Relaxed point defects in SbAs3Ga4 (P2221)

Each is one defect in a periodic cell, named by the atoms that it adds and removes. Nearby atoms may have rearranged, and its site needn't be the most stable one. Unless it was free, the lattice is the bulk crystal's, which may come from another functional.

One As vacancy (As23Ga32Sb8, charge +3), relaxed in r2SCAN+rVV10:
63
Lattice="-11.5353 0 0 -5.7676 11.5147 0 -5.7676 0 -11.5217" pbc="T T T"
Ga -7.251 2.983 -11.474
Ga -10.088 5.761 -11.512
Ga -13.045 2.926 -11.439
As -14.422 1.449 -10.082
As -8.65 1.533 -10.082
As -11.546 4.357 -10.12
As -8.656 7.144 -10.082
Sb -17.281 10.031 -10.146
As -17.294 4.359 -10.045
Sb -11.561 10.029 -10.019
Ga -15.797 2.928 -8.723
Ga -10.053 2.981 -8.693
Ga -7.223 5.757 -8.654
Ga -7.381 0.044 -8.641
Ga -10.024 8.518 -8.576
Ga -18.862 11.493 -8.638
Ga -12.659 5.457 -8.308
Ga -16.146 8.846 -8.203
Sb -11.535 1.472 -7.203
Sb -5.773 1.478 -7.203
As -14.46 4.337 -7.175
As -8.651 4.366 -7.2
As -8.65 10.007 -7.209
As -17.352 7.084 -7.143
As -11.501 7.187 -7.139
As -14.391 10.062 -7.138
Ga -13.034 8.531 -5.782
Ga -7.28 8.545 -5.803
Ga -9.96 11.513 -5.78
Ga -9.966 0.048 -5.711
Ga -13.013 2.953 -5.674
Ga -7.251 2.979 -5.698
Ga -10.089 5.736 -5.731
Ga -15.876 5.755 -5.713
As -14.448 1.509 -4.338
As -8.626 1.51 -4.304
As -11.536 4.359 -4.321
As -5.77 4.354 -4.322
As -14.424 7.144 -4.321
As -8.654 7.144 -4.314
Sb -17.306 10.043 -4.323
Sb -11.54 10.057 -4.324
Ga -10.06 2.954 -2.968
Ga -1.573 0.045 -2.932
Ga -4.289 2.98 -2.945
Ga -12.984 5.733 -2.91
Ga -7.198 5.753 -2.928
Ga -10.051 8.533 -2.861
Ga -13.113 11.511 -2.863
Ga -15.8 8.549 -2.837
As -8.612 4.335 -1.465
As -5.731 7.089 -1.495
As -11.576 7.186 -1.498
As -8.69 10.063 -1.505
Sb -11.539 1.473 -1.442
Sb -5.767 1.478 -1.44
As -14.425 4.368 -1.442
As -14.426 10.008 -1.435
Ga -6.939 8.847 -0.436
Ga -10.412 5.459 -0.333
Ga -13.055 8.519 -0.064
Ga -4.157 0.048 0
Ga -15.749 11.494 -0.008

One As vacancy (As23Ga32Sb8, charge -3), loosely relaxed in r2SCAN+rVV10:
63
Lattice="-11.5353 0 0 -5.7676 11.5147 0 -5.7676 0 -11.5217" pbc="T T T"
Ga -10.052 0.003 -11.494
Ga -10.162 5.691 -11.496
Ga -18.715 2.968 -11.446
Ga -15.139 0.313 -11.261
Ga -13.617 2.75 -11.188
Sb -11.377 10.15 -10.18
As -8.654 1.5 -10.085
As -11.674 4.269 -10.134
As -8.658 7.105 -10.084
As -14.42 7.183 -10.083
As -17.174 4.276 -10.031
Sb -17.459 10.147 -9.985
Ga -15.229 2.76 -8.983
Ga -13.695 0.305 -8.907
Ga -7.26 -0.001 -8.677
Ga -10.124 2.97 -8.722
Ga -18.686 5.698 -8.673
Ga -12.944 5.753 -8.634
Ga -15.862 8.586 -8.599
Ga -10.061 8.556 -8.578
Sb -5.614 1.56 -7.36
Sb -11.667 1.396 -7.319
As -8.659 4.34 -7.219
As -14.403 4.367 -7.194
As -17.305 7.135 -7.203
As -11.532 7.154 -7.202
As -20.167 10.024 -7.225
As -14.4 10.033 -7.224
Ga -10.002 0.026 -5.816
Ga -4.203 0.001 -5.8
Ga -7.197 2.934 -5.759
Ga -15.876 5.733 -5.77
Ga -10.108 5.746 -5.767
Ga -13.025 8.54 -5.823
Ga -7.272 8.539 -5.845
Ga -13 2.971 -5.714
As -8.646 1.494 -4.355
As -14.427 1.492 -4.293
As -5.77 4.35 -4.318
As -11.538 4.354 -4.323
As -14.431 7.14 -4.322
As -8.647 7.136 -4.319
Sb -17.307 10.031 -4.325
Sb -11.535 10.061 -4.323
Ga -7.334 -0.001 -2.851
Ga -4.335 2.933 -2.888
Ga -10.074 2.97 -2.935
Ga -12.969 5.745 -2.881
Ga -7.203 5.731 -2.87
Ga -1.539 0.024 -2.833
Ga -15.806 8.544 -2.797
Ga -10.049 8.539 -2.818
As -14.414 4.339 -1.424
As -8.676 4.364 -1.444
As -5.772 7.135 -1.441
As -11.547 7.154 -1.443
As -14.441 10.027 -1.418
As -8.675 10.036 -1.419
Sb -11.404 1.394 -1.328
Sb -5.925 1.562 -1.292
Ga -13.015 8.557 -0.066
Ga -10.135 5.756 -0.011
Ga -7.211 8.591 -0.045

One As vacancy (As23Ga32Sb8, charge +1), relaxed in r2SCAN+rVV10:
63
Lattice="-11.5353 0 0 -5.7676 11.5147 0 -5.7676 0 -11.5217" pbc="T T T"
Ga -7.214 2.926 -11.463
Ga -15.736 11.474 -11.491
Ga -15.314 0.022 -11.089
As -8.653 1.495 -10.083
As -17.312 4.407 -10.112
As -11.525 4.405 -10.054
As -14.422 7.195 -10.084
As -8.654 7.181 -10.084
Sb -17.358 10.035 -10.072
Sb -11.487 10.035 -10.099
Ga -13.535 0.03 -9.092
Ga -10.089 2.927 -8.698
Ga -12.989 5.801 -8.65
Ga -13.104 11.477 -8.677
Ga -7.233 5.774 -8.636
Ga -15.854 8.541 -8.56
Ga -10.093 8.517 -8.525
Ga -16.062 3.275 -8.408
Sb -11.788 1.402 -7.444
As -20.182 10.043 -7.263
Sb -5.734 1.391 -7.162
As -8.676 4.335 -7.215
As -17.315 7.129 -7.19
As -11.551 7.108 -7.176
As -14.432 10.01 -7.219
As -14.385 4.429 -7.124
Ga -10.1 0.001 -5.907
Ga -7.26 8.558 -5.864
Ga -13.034 8.528 -5.829
Ga -13.002 2.919 -5.698
Ga -7.263 2.965 -5.712
Ga -10.113 5.723 -5.744
Ga -15.9 5.795 -5.701
Ga -9.863 11.478 -5.693
As -8.735 1.477 -4.421
As -8.662 7.166 -4.358
As -11.537 4.32 -4.322
As -5.768 4.336 -4.32
As -14.415 7.165 -4.287
Sb -17.305 10.035 -4.326
Sb -11.538 10.025 -4.325
As -14.342 1.476 -4.218
Ga -13.212 11.475 -2.954
Ga -10.076 2.918 -2.942
Ga -4.278 2.966 -2.924
Ga -12.962 5.721 -2.902
Ga -7.176 5.795 -2.947
Ga -10.045 8.529 -2.817
Ga -15.82 8.555 -2.786
Ga -7.209 11.508 -2.743
Sb -5.809 1.387 -1.478
As -8.683 4.423 -1.518
As -11.522 7.105 -1.47
As -5.764 7.129 -1.456
As -14.396 4.334 -1.426
As -14.43 10.036 -1.386
As -8.643 10.007 -1.426
Sb -11.29 1.397 -1.203
Ga -7.015 3.263 -0.225
Ga -12.98 8.514 -0.123
Ga -7.221 8.539 -0.085
Ga -10.081 5.797 0.001
Ga -4.308 5.776 -0.013

One As vacancy (As23Ga32Sb8, charge -1), loosely relaxed in r2SCAN+rVV10:
63
Lattice="-11.5353 0 0 -5.7676 11.5147 0 -5.7676 0 -11.5217" pbc="T T T"
Ga -10.035 0.022 -11.518
Ga -18.733 2.962 -11.454
Ga -10.122 5.742 -11.508
Ga -21.079 11.502 -11.079
Ga -13.472 3.024 -11.043
As -8.654 1.499 -10.085
As -17.268 4.381 -10.095
As -11.581 4.375 -10.074
As -14.423 7.137 -10.085
As -8.656 7.151 -10.083
Sb -17.331 10.013 -10.07
Sb -11.51 10.017 -10.101
Ga -15.383 3.032 -9.121
Ga -19.291 11.498 -9.086
Ga -7.272 0.023 -8.651
Ga -10.109 2.963 -8.715
Ga -18.725 5.743 -8.658
Ga -12.928 5.793 -8.594
Ga -15.81 8.531 -8.572
Ga -10.078 8.518 -8.532
Sb -11.79 1.404 -7.424
Sb -5.514 1.563 -7.426
As -8.666 4.346 -7.222
As -14.41 4.378 -7.21
As -17.305 7.134 -7.199
As -20.175 10.031 -7.239
As -14.403 10.04 -7.223
As -11.533 7.153 -7.137
Ga -10.076 0.013 -5.895
Ga -4.151 0.033 -5.776
Ga -7.156 2.953 -5.825
Ga -15.888 5.742 -5.76
Ga -7.253 8.538 -5.848
Ga -13.035 8.564 -5.794
Ga -13.058 2.945 -5.703
Ga -10.106 5.724 -5.731
As -8.657 1.492 -4.457
As -11.538 4.304 -4.322
As -5.77 4.333 -4.322
As -14.43 7.143 -4.314
As -8.644 7.145 -4.326
Sb -17.304 10.046 -4.321
Sb -11.538 10.102 -4.326
As -2.882 1.492 -4.187
Ga -7.381 0.036 -2.871
Ga -10.019 2.944 -2.942
Ga -12.967 5.722 -2.911
Ga -7.188 5.741 -2.885
Ga -10.043 8.569 -2.853
Ga -1.462 0.014 -2.752
Ga -4.381 2.955 -2.821
Ga -15.82 8.539 -2.794
As -11.543 7.156 -1.509
As -14.41 4.346 -1.42
As -8.665 4.377 -1.433
As -5.772 7.134 -1.445
As -14.431 10.033 -1.406
As -8.671 10.042 -1.424
Sb -11.283 1.404 -1.218
Sb -6.024 1.567 -1.217
Ga -10.151 5.792 -0.056
Ga -13 8.517 -0.115
Ga -7.268 8.532 -0.075

One Sb vacancy (As24Ga32Sb7, charge -3), loosely relaxed in r2SCAN+rVV10:
63
Lattice="-11.5353 0 0 -5.7676 11.5147 0 -5.7676 0 -11.5217" pbc="T T T"
Ga -15.634 0.011 -11.492
Ga -13.006 2.974 -11.464
Ga -10.047 5.844 -11.494
Ga -7.335 2.902 -11.422
Ga -18.105 8.856 -11.247
Ga -16.441 11.111 -11.224
As -8.865 1.371 -10.15
As -17.306 4.312 -10.085
As -11.526 4.433 -10.085
As -20.023 7.264 -10.11
As -14.569 7.252 -10.055
Sb -11.534 10.041 -10.086
As -14.22 1.386 -10.015
Ga -18.177 11.121 -8.962
Ga -16.478 8.836 -8.916
Ga -7.437 0.006 -8.682
Ga -15.744 2.911 -8.745
Ga -10.065 2.969 -8.699
Ga -13.012 5.834 -8.677
Ga -18.725 5.752 -8.624
Ga -9.975 8.545 -8.585
As -14.61 9.99 -7.352
As -20.022 10.057 -7.323
Sb -11.574 1.461 -7.225
Sb -5.777 1.453 -7.239
As -14.422 4.381 -7.203
As -8.659 4.361 -7.2
As -17.307 7.158 -7.212
As -11.544 7.186 -7.22
Ga -13.115 8.593 -5.916
Ga -9.975 0.02 -5.788
Ga -15.892 5.787 -5.774
Ga -10.131 5.767 -5.772
Ga -7.257 8.521 -5.836
Ga -9.896 11.478 -5.847
Ga -13.023 2.97 -5.706
Ga -7.242 2.971 -5.697
Sb -11.543 10.038 -4.38
As -14.419 1.487 -4.321
As -8.651 1.488 -4.324
As -11.545 4.372 -4.322
As -5.756 4.369 -4.321
As -8.652 7.145 -4.324
As -14.419 7.168 -4.318
Sb -17.302 10.041 -4.267
Ga -10.058 2.973 -2.95
Ga -7.333 0.017 -2.861
Ga -4.279 2.97 -2.937
Ga -12.942 5.789 -2.866
Ga -7.17 5.77 -2.878
Ga -10.047 8.523 -2.812
Ga -7.406 11.48 -2.799
Ga -15.73 8.597 -2.731
Sb -11.527 1.457 -1.409
Sb -5.735 1.465 -1.421
As -14.414 4.38 -1.441
As -8.641 4.363 -1.447
As -11.528 7.164 -1.425
As -5.758 7.186 -1.425
As -14.228 9.988 -1.291
As -8.817 10.057 -1.322
Ga -7.329 8.545 -0.065
Ga -10.11 5.752 -0.023

One Sb vacancy (As24Ga32Sb7, charge +1), relaxed in r2SCAN+rVV10:
63
Lattice="-11.5353 0 0 -5.7676 11.5147 0 -5.7676 0 -11.5217" pbc="T T T"
Ga -15.731 0.046 -11.503
Ga -7.33 2.928 -11.447
Ga -16.241 11.393 -11.067
As -14.299 1.45 -10.112
As -8.773 1.45 -10.058
As -17.301 4.289 -10.085
As -11.534 4.363 -10.083
As -14.438 7.139 -10.111
As -8.632 7.142 -10.056
Sb -11.534 10.04 -10.08
Ga -18.347 11.376 -9.14
Ga -7.346 0.041 -8.666
Ga -15.738 2.927 -8.72
Ga -10.029 3.014 -8.642
Ga -18.672 5.722 -8.649
Ga -12.931 5.758 -8.631
Ga -10.004 8.583 -8.565
Ga -15.608 8.366 -8.372
As -19.943 10.069 -7.44
Sb -11.547 1.436 -7.264
Sb -5.744 1.485 -7.216
As -14.409 4.372 -7.202
As -8.632 4.418 -7.178
As -17.315 7.142 -7.175
As -11.515 7.18 -7.215
As -14.446 10.1 -7.166
Ga -9.815 11.502 -5.924
Ga -13.019 8.542 -5.84
Ga -7.26 8.589 -5.843
Ga -10.045 0.045 -5.689
Ga -13.028 2.947 -5.717
Ga -7.237 2.995 -5.7
Ga -15.861 5.735 -5.735
Ga -10.117 5.793 -5.743
Sb -11.458 10.062 -4.424
As -14.419 1.471 -4.325
As -8.655 1.532 -4.325
As -11.535 4.359 -4.349
As -5.768 4.36 -4.295
As -14.419 7.168 -4.32
As -8.653 7.193 -4.321
Sb -17.378 10.057 -4.221
Ga -7.262 0.05 -2.96
Ga -10.065 2.997 -2.945
Ga -4.269 2.953 -2.936
Ga -12.973 5.736 -2.908
Ga -7.186 5.795 -2.901
Ga -15.817 8.542 -2.798
Ga -10.047 8.59 -2.8
Ga -7.483 11.503 -2.733
As -8.672 4.42 -1.466
As -11.532 7.152 -1.462
As -14.393 10.106 -1.475
Sb -11.562 1.487 -1.432
Sb -5.76 1.453 -1.394
As -14.426 4.372 -1.442
As -5.79 7.182 -1.426
As -8.892 10.072 -1.208
Ga -13.221 8.391 -0.252
Ga -7.298 8.587 -0.073
Ga -7.278 3.018 0
Ga -10.169 5.726 -0.001
Ga -4.37 5.759 -0.017

One Sb vacancy (As24Ga32Sb7, charge -1), relaxed in r2SCAN+rVV10:
63
Lattice="-11.5353 0 0 -5.7676 11.5147 0 -5.7676 0 -11.5217" pbc="T T T"
Ga -10.098 5.786 -11.506
Ga -7.285 2.954 -11.439
Ga -18.308 8.576 -11.062
Ga -16.259 11.45 -11.023
As -14.338 1.487 -10.113
As -8.74 1.482 -10.058
As -17.302 4.352 -10.084
As -11.532 4.378 -10.085
As -14.47 7.141 -10.124
Sb -11.535 10.035 -10.083
As -20.131 7.146 -10.04
Ga -18.352 11.449 -9.161
Ga -16.283 8.569 -9.087
Ga -15.785 2.955 -8.728
Ga -12.966 5.784 -8.663
Ga -10.043 3.008 -8.644
Ga -7.201 5.715 -8.581
Ga -9.994 8.552 -8.568
Ga -13.174 11.496 -8.648
As -14.675 9.968 -7.415
As -19.935 10.07 -7.428
Sb -11.568 1.455 -7.235
Sb -5.769 1.455 -7.232
As -14.418 4.379 -7.208
As -17.299 7.176 -7.249
As -11.541 7.175 -7.218
As -8.654 4.364 -7.134
Ga -13.145 8.571 -5.963
Ga -9.837 11.489 -5.915
Ga -15.873 5.788 -5.784
Ga -7.216 8.562 -5.849
Ga -15.785 11.488 -5.781
Ga -7.236 2.944 -5.667
Ga -13.041 2.977 -5.7
Ga -10.13 5.793 -5.735
Sb -11.526 10.035 -4.462
As -8.653 1.442 -4.324
As -14.42 1.464 -4.324
As -11.545 4.376 -4.316
As -5.755 4.374 -4.327
As -14.417 7.183 -4.32
As -8.651 7.199 -4.321
Sb -17.311 10.034 -4.184
Ga -10.065 2.946 -2.98
Ga -4.261 2.975 -2.948
Ga -12.96 5.79 -2.858
Ga -7.168 5.796 -2.911
Ga -13.062 11.482 -2.869
Ga -10.087 8.566 -2.797
Ga -15.693 8.57 -2.683
Ga -7.466 11.492 -2.739
As -8.646 4.368 -1.513
Sb -11.537 1.458 -1.416
Sb -5.743 1.459 -1.418
As -14.418 4.377 -1.438
As -11.536 7.181 -1.39
As -5.761 7.177 -1.423
As -14.163 9.964 -1.226
As -8.905 10.074 -1.217
Ga -10.099 5.718 -0.067
Ga -7.312 8.554 -0.078
Ga -7.26 3.01 -0.003
Ga -15.667 11.498 -0.005

One Ga vacancy (As24Ga31Sb8, charge -3), relaxed in r2SCAN+rVV10:
63
Lattice="-11.5353 0 0 -5.7676 11.5147 0 -5.7676 0 -11.5217" pbc="T T T"
Ga -12.948 8.616 -11.51
Ga -13.073 2.937 -11.375
Sb -11.316 10.277 -10.339
As -14.596 1.411 -10.231
As -8.626 1.496 -10.085
As -17.308 4.36 -10.085
As -11.531 4.373 -10.084
As -14.41 7.163 -10.085
As -8.657 7.173 -10.086
Sb -17.335 10.038 -10.091
Ga -15.755 2.954 -8.751
Ga -13.191 0.08 -8.725
Ga -10.043 2.971 -8.719
Ga -18.734 5.761 -8.664
Ga -10.15 8.629 -8.672
Ga -13.03 11.42 -8.732
Ga -12.955 5.766 -8.635
Ga -15.827 8.547 -8.583
Sb -11.549 1.466 -7.223
Sb -5.77 1.481 -7.228
As -14.42 4.374 -7.198
As -8.65 4.366 -7.198
As -17.313 7.15 -7.205
As -11.525 7.168 -7.219
As -14.409 10.024 -7.217
As -8.669 10.026 -7.239
Ga -4.196 0.007 -5.766
Ga -15.884 5.763 -5.764
Ga -10.12 5.761 -5.765
Ga -13.018 8.537 -5.834
Ga -7.264 8.571 -5.843
Ga -15.734 11.513 -5.757
Ga -13.015 2.983 -5.694
Ga -7.258 2.952 -5.685
As -14.406 1.497 -4.309
As -8.663 1.495 -4.29
As -11.519 4.348 -4.31
As -5.775 4.372 -4.321
As -14.42 7.146 -4.326
As -8.65 7.154 -4.328
Sb -17.313 10.038 -4.298
Sb -11.552 10.051 -4.303
Ga -10.146 2.888 -2.855
Ga -4.291 2.972 -2.944
Ga -12.953 5.749 -2.895
Ga -7.199 5.759 -2.861
Ga -1.496 0.099 -2.79
Ga -10.044 8.547 -2.807
Ga -15.759 8.568 -2.777
Ga -13.193 11.435 -2.801
Sb -5.799 1.479 -1.437
As -8.654 4.346 -1.44
As -14.408 4.356 -1.443
As -11.534 7.145 -1.445
As -5.773 7.161 -1.441
As -8.629 10.022 -1.44
As -14.601 10.108 -1.294
Sb -11.314 1.241 -1.186
Ga -13.076 8.582 -0.152
Ga -4.196 0.004 -0.002
Ga -12.947 2.904 -0.017
Ga -10.108 5.75 -0.001
Ga -4.339 5.77 -0.006
